Relaxed structures from a DFT study of interstitial K at the 90° Shockley partial in Si (Fd-3m)

They can include metastable forms and reference structures, such as a clean host or a free molecule. Learned potentials proposed many of the starting structures, and made any amorphous part.

The defect in the dipole's cell (KSi576, charge -3), relaxed in r2SCAN:
577
Lattice="18.8602 -18.9094 0.0129 21.0645 18.9094 -0.0214 0 0 15.3992" pbc="T T T"
Si 19.651 -16.146 0.021
Si 21.836 -15.342 0.016
Si 15.063 -12.997 0.011
Si 21.734 -12.986 0.008
Si 17.283 -12.203 0.011
Si 23.919 -12.158 0.008
Si 10.54 -9.866 0.01
Si 17.244 -9.84 0.005
Si 23.885 -9.816 0.005
Si 19.468 -9.056 0.004
Si 19.491 -6.697 0.006
Si 26.103 -6.697 0.004
Si 8.256 -5.881 0.002
Si 21.715 -5.905 0.006
Si 28.318 -5.934 0.03
Si 28.352 -3.588 0.042
Si 34.803 -3.647 0
Si 15.149 -3.54 -0.001
Si 21.813 -3.548 0.011
Si 3.681 -2.756 0.019
Si 17.416 -2.761 0.001
Si 24.043 -2.753 0.008
Si 17.729 -0.415 0.011
Si 1.1 0.401 0.043
Si 19.957 0.399 -0.003
Si 20.264 2.745 0.009
Si 34.015 2.705 0.017
Si 7.342 2.795 -0.005
Si 13.75 2.89 0.014
Si 22.507 3.549 0.01
Si 36.225 3.55 0.006
Si 15.96 3.599 0.006
Si 29.353 5.847 0.028
Si 16.02 5.936 0.012
Si 22.624 5.905 0.01
Si 31.601 6.643 -0.003
Si 18.232 6.706 0.008
Si 24.864 6.684 0.01
Si 11.638 9.063 -0.006
Si 18.249 9.052 0.013
Si 24.896 9.05 0.006
Si 13.845 9.824 0.031
Si 20.458 9.844 0.007
Si 27.126 9.837 0.012
Si 20.423 12.198 0.008
Si 27.101 12.21 -0.003
Si 16.015 12.929 0.001
Si 22.631 12.992 -0.001
Si 22.538 15.349 -0.001
Si 18.099 16.125 -0.001
Si 3.361 -0.396 0.082
Si 7.632 0.432 0.064
Si 29.299 3.456 0.078
Si 13.816 12.158 0.068
Si 30.573 -2.874 0.183
Si 13.348 0.607 0.256
Si 31.114 -0.646 0.743
Si 11.136 0.617 1.248
Si 33.337 -0.617 1.697
Si 11.712 -3.431 1.797
Si 10.582 2.869 1.753
Si 16.323 -16.148 1.942
Si 18.523 -15.343 1.941
Si 18.414 -12.988 1.933
Si 25.022 -12.955 1.918
Si 13.885 -12.255 1.932
Si 20.621 -12.197 1.929
Si 13.877 -9.864 1.922
Si 20.58 -9.842 1.926
Si 27.177 -9.816 1.906
Si 16.114 -9.066 1.931
Si 29.396 -9.096 1.93
Si 9.421 -9.039 1.936
Si 22.788 -9.041 1.93
Si 29.384 -6.776 1.941
Si 16.145 -6.693 1.933
Si 22.807 -6.691 1.93
Si 9.427 -6.639 1.922
Si 18.386 -5.912 1.931
Si 25.022 -5.908 1.928
Si 11.674 -5.829 1.861
Si 18.49 -3.551 1.936
Si 25.104 -3.556 1.932
Si 4.833 -3.532 1.946
Si 33.736 -2.911 1.943
Si 20.733 -2.752 1.931
Si 7.057 -2.704 1.95
Si 14.04 -2.707 1.901
Si 21.021 -0.403 1.916
Si 27.578 -0.428 1.901
Si 23.28 0.397 1.872
Si 37.705 0.399 1.925
Si 16.973 2.75 1.937
Si 23.614 2.742 1.924
Si 4.082 2.765 1.929
Si 32.721 3.391 1.928
Si 19.196 3.544 1.934
Si 25.899 3.502 1.922
Si 6.232 3.613 1.901
Si 12.718 3.727 1.919
Si 32.712 5.803 1.92
Si 19.305 5.898 1.933
Si 25.985 5.875 1.926
Si 12.738 6.036 1.93
Si 14.954 6.736 1.938
Si 21.526 6.698 1.933
Si 8.341 6.771 1.858
Si 28.26 9.04 1.936
Si 21.559 9.056 1.934
Si 17.154 9.841 1.938
Si 23.782 9.848 1.928
Si 17.115 12.183 1.939
Si 23.757 12.211 1.926
Si 19.307 12.983 1.932
Si 25.977 13.013 1.923
Si 19.207 15.334 1.925
Si 21.393 16.14 1.919
Si 21.08 18.499 1.928
Si 31.581 -6.02 2.035
Si 27.323 -2.785 1.968
Si 14.527 -0.382 2.001
Si 4.488 0.418 2
Si 16.74 0.397 1.958
Si 30.371 2.65 2.041
Si 28.239 6.646 1.963
Si 14.952 9.065 1.953
Si 31.558 -3.697 2.115
Si 6.799 -0.336 2.101
Si 29.769 0.349 2.359
Si 11.237 -0.343 3.454
Si 10.654 -2.649 3.744
Si 34.244 0.335 3.705
Si 9.475 3.687 3.689
Si 26.077 -9.065 3.838
Si 12.763 -9.033 3.838
Si 12.778 -6.637 3.814
Si 8.308 -3.389 3.846
Si 24.261 -0.404 3.827
Si 36.561 -0.421 3.799
Si 1.103 0.406 3.846
Si 26.476 0.38 3.786
Si 33.976 2.704 3.824
Si 13.693 2.779 3.825
Si 22.512 3.546 3.844
Si 36.203 3.532 3.833
Si 9.451 6.011 3.761
Si 31.597 6.642 3.849
Si 24.872 6.692 3.847
Si 24.911 9.065 3.848
Si 27.145 9.873 3.849
Si 27.143 12.26 3.842
Si 22.62 12.984 3.849
Si 22.517 15.34 3.843
Si 18.1 16.14 3.849
Si 19.649 -16.144 3.863
Si 21.834 -15.338 3.863
Si 15.054 -13.012 3.852
Si 21.729 -12.988 3.854
Si 17.276 -12.216 3.854
Si 23.921 -12.19 3.851
Si 10.538 -9.867 3.856
Si 17.244 -9.852 3.851
Si 23.877 -9.847 3.851
Si 19.468 -9.063 3.85
Si 19.494 -6.705 3.85
Si 26.072 -6.737 3.852
Si 28.289 -6.036 3.861
Si 15.033 -5.876 3.855
Si 21.715 -5.906 3.853
Si 8.317 -5.802 3.855
Si 28.306 -3.727 3.873
Si 21.814 -3.553 3.85
Si 34.808 -3.619 3.894
Si 15.109 -3.502 3.862
Si 3.653 -2.765 3.862
Si 24.037 -2.756 3.851
Si 17.393 -2.749 3.861
Si 3.336 -0.404 3.865
Si 17.709 -0.404 3.918
Si 13.432 0.421 3.893
Si 19.968 0.396 3.87
Si 20.271 2.743 3.855
Si 26.973 2.704 3.879
Si 7.302 2.897 3.851
Si 15.911 3.55 3.857
Si 29.348 5.837 3.912
Si 16 5.903 3.862
Si 22.631 5.906 3.853
Si 18.215 6.683 3.858
Si 11.645 6.773 3.852
Si 18.241 9.033 3.858
Si 11.634 9.093 3.862
Si 13.853 9.813 3.887
Si 20.447 9.836 3.859
Si 13.832 12.136 3.926
Si 20.413 12.191 3.856
Si 16.013 12.95 3.872
Si 30.442 -2.864 4.046
Si 29.303 3.439 3.977
Si 7.712 0.607 4.116
Si 29.879 -0.612 4.565
Si 9.915 0.61 5.118
Si 27.653 -0.61 5.531
Si 10.452 2.855 5.622
Si 11.702 -3.437 5.729
Si 33.396 -0.434 5.734
Si 37.7 0.395 5.712
Si 8.355 6.753 5.71
Si 21.106 18.508 5.744
Si 16.302 -16.154 5.78
Si 18.51 -15.353 5.785
Si 18.407 -12.996 5.781
Si 25.021 -12.939 5.789
Si 13.928 -12.207 5.776
Si 20.615 -12.206 5.779
Si 20.572 -9.851 5.778
Si 13.898 -9.834 5.761
Si 27.185 -9.824 5.758
Si 16.13 -9.054 5.772
Si 22.779 -9.057 5.774
Si 29.393 -9.064 5.797
Si 9.421 -9.039 5.78
Si 16.156 -6.689 5.769
Si 22.791 -6.712 5.779
Si 29.382 -6.74 5.808
Si 9.427 -6.642 5.776
Si 18.395 -5.913 5.773
Si 25.002 -5.94 5.776
Si 11.669 -5.832 5.751
Si 18.501 -3.557 5.773
Si 25.054 -3.604 5.781
Si 4.817 -3.549 5.776
Si 27.266 -2.894 5.775
Si 20.742 -2.755 5.775
Si 33.694 -2.798 5.797
Si 7.027 -2.708 5.763
Si 14.004 -2.699 5.811
Si 21.031 -0.409 5.785
Si 4.326 0.412 5.813
Si 16.581 0.404 5.842
Si 23.253 0.41 5.762
Si 16.963 2.744 5.785
Si 4.085 2.776 5.773
Si 23.581 2.753 5.777
Si 19.195 3.538 5.778
Si 25.842 3.542 5.767
Si 32.842 3.515 5.774
Si 6.24 3.636 5.793
Si 12.667 3.582 5.753
Si 12.707 5.928 5.762
Si 19.303 5.895 5.782
Si 25.97 5.904 5.78
Si 32.772 5.887 5.768
Si 14.921 6.692 5.788
Si 21.528 6.689 5.779
Si 28.215 6.694 5.796
Si 14.936 9.033 5.808
Si 21.56 9.048 5.779
Si 28.251 9.069 5.778
Si 17.146 9.81 5.784
Si 23.782 9.836 5.775
Si 17.118 12.152 5.781
Si 23.751 12.2 5.77
Si 19.304 12.983 5.779
Si 25.97 12.998 5.767
Si 19.211 15.34 5.774
Si 21.401 16.143 5.77
Si 31.588 -5.998 5.858
Si 31.562 -3.673 5.918
Si 6.532 -0.372 5.872
Si 14.264 -0.34 5.94
Si 30.616 2.686 5.876
Si 31.212 0.379 6.207
Si 9.816 -0.371 7.303
Si 26.688 0.342 7.517
Si 10.407 -2.681 7.589
Si 24.386 -0.411 7.629
Si 34.521 0.381 7.601
Si 9.468 3.679 7.581
Si 9.442 6.003 7.637
Si 19.653 -16.146 7.705
Si 21.838 -15.342 7.708
Si 15.067 -12.99 7.704
Si 21.735 -12.986 7.704
Si 17.287 -12.2 7.707
Si 23.92 -12.157 7.705
Si 10.538 -9.854 7.707
Si 17.246 -9.838 7.703
Si 23.887 -9.815 7.703
Si 19.469 -9.055 7.702
Si 12.771 -9.048 7.687
Si 26.095 -9.033 7.683
Si 12.799 -6.668 7.664
Si 19.491 -6.696 7.703
Si 26.106 -6.693 7.701
Si 8.256 -5.88 7.702
Si 15.049 -5.9 7.695
Si 21.714 -5.905 7.703
Si 28.323 -5.927 7.727
Si 28.363 -3.58 7.735
Si 34.803 -3.644 7.692
Si 8.184 -3.507 7.691
Si 15.15 -3.538 7.697
Si 21.81 -3.549 7.705
Si 3.681 -2.757 7.715
Si 17.416 -2.76 7.698
Si 24.038 -2.753 7.697
Si 17.728 -0.414 7.708
Si 36.727 -0.415 7.668
Si 1.098 0.401 7.721
Si 19.956 0.399 7.691
Si 20.264 2.745 7.707
Si 26.971 2.701 7.653
Si 34.021 2.72 7.689
Si 7.342 2.795 7.694
Si 13.751 2.89 7.715
Si 22.506 3.55 7.707
Si 29.25 3.496 7.66
Si 15.962 3.598 7.708
Si 36.233 3.557 7.695
Si 16.021 5.935 7.713
Si 22.624 5.905 7.709
Si 29.344 5.875 7.708
Si 11.648 6.741 7.682
Si 18.233 6.705 7.708
Si 24.863 6.687 7.709
Si 31.597 6.66 7.687
Si 11.639 9.064 7.694
Si 18.251 9.051 7.712
Si 24.896 9.052 7.705
Si 13.845 9.826 7.733
Si 20.459 9.844 7.704
Si 27.125 9.839 7.711
Si 20.424 12.198 7.701
Si 27.101 12.212 7.697
Si 16.016 12.931 7.698
Si 22.631 12.992 7.697
Si 22.538 15.35 7.691
Si 18.1 16.128 7.699
Si 3.359 -0.396 7.772
Si 7.632 0.431 7.762
Si 13.817 12.16 7.771
Si 30.58 -2.839 7.88
Si 13.349 0.607 7.957
Si 31.116 -0.59 8.409
Si 11.136 0.617 8.949
Si 33.408 -0.621 9.38
Si 11.712 -3.431 9.497
Si 10.582 2.87 9.454
Si 16.352 -16.142 9.619
Si 18.546 -15.338 9.631
Si 18.42 -12.984 9.629
Si 25.022 -12.954 9.617
Si 13.902 -12.237 9.626
Si 20.625 -12.196 9.627
Si 13.884 -9.849 9.619
Si 20.58 -9.842 9.624
Si 27.178 -9.814 9.605
Si 16.12 -9.058 9.63
Si 29.397 -9.092 9.628
Si 9.421 -9.038 9.637
Si 22.786 -9.046 9.628
Si 29.384 -6.771 9.64
Si 16.148 -6.687 9.631
Si 22.799 -6.698 9.628
Si 9.427 -6.637 9.623
Si 18.389 -5.909 9.628
Si 25.011 -5.921 9.625
Si 11.674 -5.828 9.561
Si 25.077 -3.575 9.626
Si 4.833 -3.533 9.645
Si 18.491 -3.549 9.634
Si 33.742 -2.919 9.641
Si 20.733 -2.752 9.627
Si 7.056 -2.704 9.649
Si 14.042 -2.707 9.601
Si 27.439 -0.478 9.563
Si 21.018 -0.403 9.61
Si 23.274 0.398 9.561
Si 37.742 0.406 9.604
Si 16.976 2.749 9.638
Si 23.611 2.742 9.622
Si 30.232 2.728 9.63
Si 4.079 2.765 9.626
Si 19.2 3.543 9.636
Si 25.894 3.501 9.617
Si 32.745 3.454 9.579
Si 6.23 3.613 9.598
Si 12.718 3.728 9.62
Si 32.722 5.844 9.613
Si 19.306 5.897 9.634
Si 25.984 5.875 9.624
Si 12.738 6.036 9.631
Si 14.954 6.736 9.638
Si 21.528 6.697 9.634
Si 8.34 6.772 9.557
Si 28.259 9.038 9.636
Si 21.56 9.056 9.633
Si 17.155 9.842 9.636
Si 23.783 9.847 9.629
Si 17.118 12.185 9.636
Si 23.757 12.211 9.625
Si 19.313 12.976 9.628
Si 25.978 13.011 9.624
Si 19.219 15.324 9.614
Si 21.402 16.138 9.616
Si 21.105 18.5 9.616
Si 31.579 -6.006 9.734
Si 27.292 -2.825 9.656
Si 14.529 -0.382 9.702
Si 4.484 0.418 9.694
Si 16.743 0.396 9.659
Si 28.239 6.644 9.66
Si 14.953 9.065 9.653
Si 31.552 -3.678 9.81
Si 6.796 -0.336 9.799
Si 29.574 0.325 9.939
Si 11.237 -0.344 11.155
Si 10.654 -2.65 11.444
Si 34.461 0.317 11.43
K 31.825 1.175 11.358
Si 9.472 3.688 11.388
Si 19.475 -9.056 11.55
Si 26.074 -9.069 11.537
Si 12.765 -9.031 11.538
Si 12.779 -6.637 11.515
Si 21.808 -3.553 11.55
Si 8.307 -3.389 11.547
Si 36.698 -0.451 11.512
Si 24.231 -0.406 11.527
Si 1.108 0.406 11.547
Si 26.435 0.376 11.487
Si 13.693 2.779 11.525
Si 34.129 2.773 11.499
Si 22.519 3.543 11.55
Si 36.314 3.584 11.529
Si 9.45 6.013 11.46
Si 24.875 6.689 11.548
Si 24.912 9.062 11.549
Si 27.144 12.255 11.544
Si 22.621 12.983 11.549
Si 22.52 15.339 11.543
Si 19.652 -16.144 11.564
Si 21.837 -15.338 11.563
Si 15.077 -12.973 11.55
Si 21.729 -12.989 11.554
Si 17.298 -12.195 11.554
Si 23.92 -12.191 11.551
Si 10.539 -9.867 11.558
Si 17.253 -9.836 11.55
Si 23.874 -9.849 11.551
Si 19.495 -6.7 11.55
Si 26.064 -6.742 11.551
Si 28.281 -6.044 11.56
Si 15.034 -5.876 11.555
Si 21.715 -5.906 11.552
Si 8.316 -5.802 11.556
Si 28.287 -3.737 11.572
Si 34.82 -3.617 11.591
Si 15.111 -3.502 11.563
Si 3.655 -2.764 11.562
Si 24.029 -2.761 11.55
Si 17.396 -2.749 11.561
Si 3.339 -0.403 11.566
Si 17.714 -0.404 11.62
Si 13.433 0.421 11.594
Si 19.976 0.394 11.573
Si 20.276 2.742 11.558
Si 26.962 2.697 11.578
Si 7.298 2.898 11.551
Si 15.911 3.549 11.558
Si 29.351 5.836 11.612
Si 16 5.902 11.562
Si 22.633 5.904 11.554
Si 31.598 6.643 11.552
Si 18.216 6.683 11.557
Si 11.644 6.775 11.551
Si 18.241 9.034 11.557
Si 11.634 9.096 11.561
Si 13.853 9.818 11.585
Si 20.449 9.834 11.558
Si 27.147 9.865 11.554
Si 13.833 12.143 11.621
Si 20.416 12.189 11.555
Si 16.017 12.951 11.57
Si 18.128 16.107 11.551
Si 30.422 -2.867 11.743
Si 29.286 3.439 11.686
Si 7.707 0.607 11.816
Si 29.738 -0.651 12.27
Si 9.912 0.61 12.816
Si 27.573 -0.631 13.254
Si 10.45 2.855 13.321
Si 11.702 -3.439 13.429
Si 33.423 -0.448 13.45
Si 37.739 0.401 13.446
Si 8.353 6.753 13.41
Si 16.324 -16.151 13.501
Si 18.527 -15.349 13.494
Si 18.41 -12.992 13.485
Si 25.019 -12.939 13.49
Si 13.931 -12.21 13.479
Si 20.618 -12.205 13.481
Si 20.571 -9.851 13.479
Si 13.898 -9.835 13.463
Si 27.184 -9.823 13.459
Si 16.131 -9.054 13.474
Si 22.777 -9.061 13.475
Si 29.392 -9.062 13.496
Si 9.422 -9.045 13.484
Si 16.156 -6.689 13.471
Si 22.784 -6.717 13.48
Si 29.38 -6.739 13.508
Si 9.427 -6.646 13.477
Si 24.994 -5.95 13.478
Si 18.396 -5.912 13.475
Si 11.669 -5.834 13.452
Si 18.502 -3.557 13.476
Si 25.035 -3.617 13.484
Si 4.816 -3.55 13.477
Si 27.243 -2.919 13.482
Si 20.744 -2.755 13.479
Si 33.704 -2.808 13.496
Si 7.026 -2.708 13.464
Si 14.005 -2.701 13.511
Si 21.037 -0.409 13.494
Si 4.322 0.412 13.518
Si 16.583 0.403 13.543
Si 23.262 0.407 13.481
Si 16.964 2.743 13.485
Si 4.081 2.777 13.477
Si 23.592 2.751 13.485
Si 19.196 3.537 13.479
Si 25.857 3.534 13.482
Si 32.875 3.503 13.479
Si 6.237 3.635 13.494
Si 12.665 3.582 13.451
Si 12.706 5.929 13.461
Si 19.304 5.895 13.482
Si 25.974 5.898 13.482
Si 32.774 5.879 13.468
Si 14.92 6.693 13.486
Si 21.529 6.689 13.48
Si 28.223 6.674 13.51
Si 14.936 9.034 13.506
Si 21.56 9.048 13.48
Si 28.254 9.055 13.485
Si 17.145 9.811 13.483
Si 23.782 9.836 13.476
Si 17.119 12.153 13.483
Si 23.751 12.199 13.471
Si 19.309 12.974 13.482
Si 25.97 12.997 13.467
Si 19.224 15.328 13.484
Si 21.409 16.14 13.474
Si 21.132 18.507 13.46
Si 31.587 -5.996 13.554
Si 31.562 -3.67 13.61
Si 6.529 -0.372 13.574
Si 14.265 -0.341 13.64
Si 30.604 2.688 13.649
Si 31.14 0.309 13.975
Si 9.815 -0.371 15.001
Si 10.406 -2.681 15.288
Si 26.717 0.342 15.269
Si 34.506 0.368 15.336
Si 9.467 3.679 15.28
Si 9.441 6.002 15.336
Si 12.77 -9.054 15.389
Si 26.093 -9.036 15.384
Si 12.798 -6.672 15.365
Si 15.048 -5.902 15.396
Si 8.184 -3.508 15.391
Si 24.406 -0.412 15.351
Si 36.718 -0.419 15.375
Si 27 2.699 15.371
Si 11.647 6.74 15.381
